Relaxed surfaces of CuGeTeO6 (C2)

Miller indices refer to the conventional cell with roughly a = 5.1 Å, b = 8.5 Å, c = 4.6 Å, beta = 96.5°. A slab's termination, or an adsorbate's site, needn't be the most stable one. Unless it was free, the lattice is the bulk crystal's, which may come from another functional.

A (001) slab with H2O added as an adsorbate (8 Cu, 8 Ge, 2 H, 49 O and 8 Te atoms), relaxed in r2SCAN with the first 22 atoms held:
75
Lattice="5.1185 8.4175 0 -5.1185 8.4175 0 0 0 23.2738" pbc="T T F"
Cu -4.778 8.611 6.766
Cu 0.339 8.609 6.766
O -0.935 1.556 6.991
O -0.413 4.283 7.034
O -2.953 8.293 6.961
O 2.164 8.293 6.959
O -0.935 9.973 6.991
O -3.527 10.767 6.95
O 1.594 10.771 6.951
O -0.412 12.7 7.033
O -3.217 5.664 7.131
O 1.902 5.664 7.13
O -0.587 6.937 7.119
O -0.586 15.355 7.119
Te 0.115 2.82 8.072
Ge 0.335 5.584 8.111
Te -2.271 6.918 8.144
Te 2.848 6.919 8.142
Ge -2.457 9.8 8.105
Ge 2.661 9.801 8.105
Te 0.116 11.238 8.071
Ge 0.334 14.001 8.111
O -1.545 2.73 9.099
O -1.662 8.451 9.097
O 3.451 8.45 9.103
O -4.09 9.784 9.124
O 1.029 9.785 9.124
O -1.544 11.15 9.1
O 0.95 4.134 9.16
O -1.29 5.665 9.21
O -3.925 6.904 9.209
O 1.193 6.903 9.207
O 0.951 12.552 9.158
O -1.291 14.082 9.207
Cu -2.123 4.205 10.341
Cu 0.499 8.339 10.435
Cu -4.63 8.353 10.431
Cu -2.113 12.617 10.354
O -0.19 1.401 11.63
O -2.806 5.614 11.586
O 2.308 5.621 11.577
O -0.248 6.856 11.64
O -2.543 8.414 11.608
O 2.52 8.445 11.633
O -0.167 9.807 11.633
O -2.675 11.113 11.601
O 2.443 11.171 11.622
O -0.274 15.301 11.615
O 0.018 4.152 11.671
O 0.012 12.599 11.654
Te 0.811 2.726 12.634
Te 0.774 11.165 12.631
Ge 0.675 14.052 12.628
Ge 0.685 5.587 12.662
Te -1.909 6.971 12.692
Te 3.182 6.982 12.679
Ge -1.789 9.735 12.684
Ge 3.332 9.743 12.699
O -0.972 5.58 13.712
O -3.52 6.809 13.669
O 1.6 6.777 13.695
O -3.328 9.964 13.738
O -0.809 11 13.724
O -0.961 14.046 13.699
O -0.755 2.557 13.773
O 1.395 4.2 13.757
O -1.209 8.356 13.762
O 3.889 8.354 13.754
O 1.866 10.135 13.791
O 1.309 12.676 13.79
Cu -1.971 3.949 13.987
Cu -1.836 12.551 14.426
H -2.952 10.688 15.244
O -2.443 11.322 15.823
H -1.693 10.797 16.133

A (001) slab (8 Cu, 8 Ge, 48 O and 8 Te atoms), relaxed in r2SCAN with the first 22 atoms held:
72
Lattice="5.1185 8.4175 0 -5.1185 8.4175 0 0 0 23.2738" pbc="T T F"
Cu -4.778 8.611 6.766
Cu 0.339 8.609 6.766
O -0.935 1.556 6.991
O -0.413 4.283 7.034
O -2.953 8.293 6.961
O 2.164 8.293 6.959
O -0.935 9.973 6.991
O -3.527 10.767 6.95
O 1.594 10.771 6.951
O -0.412 12.7 7.033
O -3.217 5.664 7.131
O 1.902 5.664 7.13
O -0.587 6.937 7.119
O -0.586 15.355 7.119
Te 0.115 2.82 8.072
Ge 0.335 5.584 8.111
Te -2.271 6.918 8.144
Te 2.848 6.919 8.142
Ge -2.457 9.8 8.105
Ge 2.661 9.801 8.105
Te 0.116 11.238 8.071
Ge 0.334 14.001 8.111
O -1.542 2.73 9.1
O -1.666 8.45 9.103
O 3.451 8.45 9.102
O -4.088 9.785 9.127
O 1.03 9.786 9.126
O -1.543 11.147 9.099
O 0.95 4.135 9.159
O -1.292 5.663 9.207
O -3.926 6.905 9.208
O 1.193 6.904 9.207
O 0.949 12.553 9.16
O -1.292 14.081 9.206
Cu -2.117 4.21 10.343
Cu -2.118 12.627 10.343
Cu -4.619 8.344 10.435
Cu 0.498 8.343 10.434
O -2.823 5.63 11.574
O 2.296 5.63 11.574
O -0.279 6.869 11.614
O -2.562 8.456 11.64
O 2.556 8.457 11.64
O -2.638 11.17 11.62
O 2.48 11.17 11.62
O -0.279 15.287 11.614
O -0.139 1.387 11.659
O 0.022 4.157 11.671
O -0.139 9.805 11.659
O 0.022 12.574 11.671
Te 0.83 2.744 12.64
Ge 0.662 5.626 12.641
Te 0.83 11.162 12.64
Ge 0.661 14.044 12.642
Te -1.935 6.976 12.691
Te 3.183 6.977 12.691
Ge -1.742 9.728 12.723
Ge 3.377 9.729 12.722
O -0.986 5.588 13.692
O -3.544 6.822 13.666
O 1.575 6.822 13.666
O -0.985 14.006 13.692
O -0.718 2.55 13.784
O 1.348 4.264 13.783
O -1.2 8.331 13.769
O 3.918 8.332 13.769
O -3.197 10.143 13.806
O 1.922 10.145 13.806
O -0.719 10.968 13.784
O 1.347 12.682 13.783
Cu -1.943 3.944 14.019
Cu -1.943 12.363 14.019

A (001) slab with NH3 added as an adsorbate (8 Cu, 8 Ge, 3 H, 1 N, 48 O and 8 Te atoms), relaxed in r2SCAN with the first 22 atoms held:
76
Lattice="5.1185 8.4175 0 -5.1185 8.4175 0 0 0 23.2738" pbc="T T F"
Cu -4.778 8.611 6.766
Cu 0.339 8.609 6.766
O -0.935 1.556 6.991
O -0.413 4.283 7.034
O -2.953 8.293 6.961
O 2.164 8.293 6.959
O -0.935 9.973 6.991
O -3.527 10.767 6.95
O 1.594 10.771 6.951
O -0.412 12.7 7.033
O -3.217 5.664 7.131
O 1.902 5.664 7.13
O -0.587 6.937 7.119
O -0.586 15.355 7.119
Te 0.115 2.82 8.072
Ge 0.335 5.584 8.111
Te -2.271 6.918 8.144
Te 2.848 6.919 8.142
Ge -2.457 9.8 8.105
Ge 2.661 9.801 8.105
Te 0.116 11.238 8.071
Ge 0.334 14.001 8.111
O -1.545 2.73 9.1
O -1.66 8.452 9.096
O 3.451 8.45 9.103
O -4.09 9.784 9.124
O 1.029 9.785 9.125
O -1.544 11.149 9.099
O 0.949 4.134 9.161
O -1.29 5.665 9.21
O -3.925 6.904 9.209
O 1.193 6.904 9.207
O 0.951 12.552 9.158
O -1.291 14.081 9.208
Cu -2.125 4.204 10.34
Cu 0.498 8.342 10.435
Cu -4.633 8.358 10.428
Cu -2.111 12.617 10.356
O -0.197 1.41 11.626
O -2.803 5.614 11.586
O 2.31 5.626 11.578
O -0.241 6.856 11.642
O -2.532 8.413 11.603
O 2.515 8.451 11.634
O -0.167 9.81 11.638
O -2.673 11.12 11.597
O 2.439 11.178 11.63
O -0.272 15.312 11.609
O 0.023 4.153 11.677
O 0.012 12.603 11.654
Te 0.819 2.723 12.637
Te 0.764 11.169 12.641
Ge 0.676 14.059 12.622
Ge 0.69 5.587 12.664
Te -1.904 6.974 12.69
Te 3.184 6.989 12.675
Ge -1.791 9.736 12.69
Ge 3.331 9.752 12.695
O -0.97 5.581 13.715
O -3.517 6.814 13.665
O 1.607 6.776 13.701
O -3.331 9.951 13.721
O -0.819 11.004 13.729
O -0.953 14.059 13.689
O -0.751 2.561 13.779
O 1.399 4.201 13.764
O -1.205 8.354 13.765
O 3.887 8.363 13.753
O 1.869 10.146 13.797
O 1.305 12.684 13.793
Cu -1.975 3.948 13.962
Cu -1.83 12.582 14.457
H -2.882 10.686 15.44
N -2.4 11.446 15.937
H -1.628 11.046 16.456
H 2.07 3.468 16.578

A (001) slab with NH3 added as an adsorbate (8 Cu, 8 Ge, 3 H, 1 N, 48 O and 8 Te atoms), relaxed in r2SCAN with the first 22 atoms held:
76
Lattice="5.1185 8.4175 0 -5.1185 8.4175 0 0 0 23.2738" pbc="T T F"
Cu -4.778 8.611 6.766
Cu 0.339 8.609 6.766
O -0.935 1.556 6.991
O -0.413 4.283 7.034
O -2.953 8.293 6.961
O 2.164 8.293 6.959
O -0.935 9.973 6.991
O -3.527 10.767 6.95
O 1.594 10.771 6.951
O -0.412 12.7 7.033
O -3.217 5.664 7.131
O 1.902 5.664 7.13
O -0.587 6.937 7.119
O -0.586 15.355 7.119
Te 0.115 2.82 8.072
Ge 0.335 5.584 8.111
Te -2.271 6.918 8.144
Te 2.848 6.919 8.142
Ge -2.457 9.8 8.105
Ge 2.661 9.801 8.105
Te 0.116 11.238 8.071
Ge 0.334 14.001 8.111
O -1.551 2.734 9.094
O -1.665 8.454 9.102
O 3.459 8.454 9.093
O -4.098 9.779 9.119
O 1.025 9.781 9.119
O -1.551 11.153 9.093
O 0.948 4.132 9.161
O -1.287 5.669 9.215
O -3.917 6.897 9.214
O 1.201 6.899 9.21
O 0.95 12.55 9.16
O -1.285 14.088 9.216
Cu -2.132 4.183 10.34
Cu -4.63 8.389 10.433
Cu 0.486 8.377 10.416
Cu -2.121 12.602 10.36
O -0.311 1.479 11.592
O 2.429 5.61 11.632
O -0.137 6.931 11.642
O -2.619 8.349 11.618
O 2.577 8.378 11.588
O -0.34 9.86 11.551
O -2.821 11.107 11.562
O 2.309 11.122 11.566
O 0.027 4.255 11.675
O -2.69 5.562 11.657
O 0.019 12.642 11.664
O -0.108 15.356 11.679
Te 0.657 11.115 12.606
Te 0.669 2.753 12.65
Ge 0.82 5.617 12.655
Te -1.783 7.017 12.683
Te 3.328 7.025 12.693
Ge -1.964 9.784 12.651
Ge 3.192 9.793 12.667
Ge 0.765 14.008 12.672
O 1.613 9.885 13.641
O -1.014 11.096 13.649
O -1.024 2.74 13.68
O 1.752 6.763 13.733
O -1.242 8.469 13.731
O -3.503 9.925 13.683
O 1.383 4.154 13.779
O -0.726 5.758 13.772
O -3.262 6.555 13.817
O 3.899 8.472 13.75
O 1.285 12.497 13.82
O -0.777 14.157 13.755
Cu -2 4.4 13.956
Cu -1.841 12.597 14.438
H 2.165 6.014 15.459
N 2.69 5.274 15.942
H 3.456 5.704 16.448
H 2.074 4.8 16.591

A (001) slab (8 Cu, 8 Ge, 48 O and 8 Te atoms), relaxed in r2SCAN with the first 22 atoms held:
72
Lattice="5.1185 8.4175 0 -5.1185 8.4175 0 0 0 23.2738" pbc="T T F"
Cu -4.778 8.611 6.766
Cu 0.339 8.609 6.766
O -0.935 1.556 6.991
O -0.413 4.283 7.034
O -2.953 8.293 6.961
O 2.164 8.293 6.959
O -0.935 9.973 6.991
O -3.527 10.767 6.95
O 1.594 10.771 6.951
O -0.412 12.7 7.033
O -3.217 5.664 7.131
O 1.902 5.664 7.13
O -0.587 6.937 7.119
O -0.586 15.355 7.119
Te 0.115 2.82 8.072
Ge 0.335 5.584 8.111
Te -2.271 6.918 8.144
Te 2.848 6.919 8.142
Ge -2.457 9.8 8.105
Ge 2.661 9.801 8.105
Te 0.116 11.238 8.071
Ge 0.334 14.001 8.111
O -1.554 2.736 9.092
O -1.664 8.454 9.099
O 3.455 8.454 9.098
O -4.098 9.778 9.118
O 1.021 9.778 9.117
O -1.554 11.153 9.09
O 0.95 4.132 9.16
O -1.284 5.67 9.216
O -3.916 6.897 9.213
O 1.203 6.898 9.212
O 0.948 12.55 9.161
O -1.284 14.089 9.215
Cu -2.132 4.176 10.346
Cu -2.13 12.595 10.346
Cu -4.627 8.385 10.424
Cu 0.495 8.384 10.425
O -0.353 1.46 11.555
O -2.586 8.339 11.609
O 2.533 8.339 11.609
O -0.351 9.877 11.554
O -2.839 11.104 11.559
O 2.278 11.103 11.558
O 0.029 4.241 11.672
O -2.66 5.566 11.653
O 2.458 5.568 11.651
O -0.085 6.939 11.678
O 0.025 12.659 11.674
O -0.086 15.357 11.678
Te 0.634 2.706 12.628
Te 0.634 11.124 12.627
Ge 0.819 5.589 12.666
Te -1.753 7.027 12.698
Te 3.364 7.026 12.698
Ge -1.97 9.789 12.659
Ge 3.147 9.789 12.662
Ge 0.819 14.007 12.666
O -3.538 9.869 13.64
O 1.58 9.869 13.642
O -1.051 2.726 13.652
O -1.222 8.488 13.735
O 3.895 8.487 13.737
O -1.049 11.14 13.654
O 1.316 4.081 13.812
O -0.703 5.76 13.779
O -3.233 6.562 13.817
O 1.883 6.564 13.816
O 1.316 12.499 13.811
O -0.704 14.177 13.779
Cu -1.978 4.399 14.005
Cu -1.976 12.813 14.007
